Relaxed crystal structures

ZnV2O4 (Fd-3m), relaxed in PBE:
{"group": "Fd-3m", "origin": 2, "cell": {"a": 8.417}, "sites": [["Zn", "8a", 0.125, 0.125, 0.125], ["V", "16d", 0.5, 0.5, 0.5], ["O", "32e", 0.2599, 0.2599, 0.2599]]}

CrVO4 (Cc), relaxed in PBE:
{"group": "Cc", "cell": {"a": 5.738, "b": 9.183, "c": 5.459, "beta": 122.67}, "sites": [["Cr", "4a", 0, 0.1184, 0], ["V", "4a", 0.5045, 0.123, 0.0421], ["O", "4a", 0.1635, 0.9717, 0.2999], ["O", "4a", 0.8584, 0.275, 0.7019], ["O", "4a", 0.6447, 0.9748, 0.3002], ["O", "4a", 0.327, 0.2852, 0.68]]}

Zn3Mn5O12 (P1), relaxed in PBE:
{"group": "P1", "cell": {"a": 4.987, "b": 8.662, "c": 5.455, "alpha": 121.61, "beta": 90.01, "gamma": 89.96}, "sites": [["Mn", "1a", 0, 0.364, 0.092], ["Zn", "1a", 0.5022, 0.8691, 0.1112], ["Zn", "1a", -0.0002, 0.6361, 0.905], ["Zn", "1a", 0.5036, 0.1278, 0.9028], ["Mn", "1a", 0.0025, 0.1607, 0.4839], ["Mn", "1a", 0.5009, 0.6599, 0.4887], ["Mn", "1a", 0.0018, 0.8403, 0.529], ["Mn", "1a", 0.5009, 0.3438, 0.5344], ["O", "1a", 0.3074, 0.2588, 0.7427], ["O", "1a", 0.8302, 0.3902, 0.7424], ["O", "1a", 0.874, 0.0868, 0.7413], ["O", "1a", 0.805, 0.7607, 0.7412], ["O", "1a", 0.327, 0.8888, 0.7399], ["O", "1a", 0.3697, 0.5854, 0.7432], ["O", "1a", 0.6955, 0.7447, 0.28], ["O", "1a", 0.1723, 0.6084, 0.2828], ["O", "1a", 0.1342, 0.9187, 0.281], ["O", "1a", 0.1929, 0.2506, 0.2828], ["O", "1a", 0.6728, 0.1137, 0.2802], ["O", "1a", 0.6432, 0.4212, 0.2871]]}

ZnMn2O4 (Imma), relaxed in PBE:
{"group": "Imma", "cell": {"a": 5.955, "b": 5.839, "c": 8.685}, "sites": [["Mn", "4e", 0, 0.25, 0.3634], ["Mn", "4a", 0, 0, 0], ["Zn", "4d", 0.25, 0.25, 0.75], ["O", "8h", 0, 0.9897, 0.2196], ["O", "8i", 0.2179, 0.25, 0.0026]]}

ZnNi3O4 (C2/m), relaxed in PBE:
{"group": "C2/m", "cell": {"a": 13.015, "b": 3.001, "c": 10.369, "beta": 131.56}, "sites": [["Zn", "4i", 0.7498, 0, 0.1259], ["Ni", "2a", 0, 0, 0], ["Ni", "4i", 0.503, 0, 0.2542], ["Ni", "4i", 0.25, 0, 0.3758], ["Ni", "2c", 0, 0, 0.5], ["O", "4i", 0.8798, 0, 0.0665], ["O", "4i", 0.6255, 0, 0.1902], ["O", "4i", 0.3782, 0, 0.3168], ["O", "4i", 0.1273, 0, 0.4393]]}

Zn3Mn5O8 (C2), relaxed in PBE:
{"group": "C2", "cell": {"a": 6.66, "b": 9.111, "c": 6.67, "beta": 90.32}, "sites": [["Mn", "2a", 0, 0, 0], ["Mn", "2a", 0, 0.4939, 0], ["Mn", "2b", 0, 0.0072, 0.5], ["Zn", "2b", 0, 0.5042, 0.5], ["Mn", "4c", 0.2473, 0.2517, 0.2372], ["Zn", "4c", 0.7472, 0.2518, 0.2572], ["O", "4c", 0.2519, 0.1271, 0.9899], ["O", "4c", 0.2543, 0.129, 0.4953], ["O", "4c", -0.0012, 0.8741, 0.2524], ["O", "4c", 0.4943, 0.8765, 0.257]]}
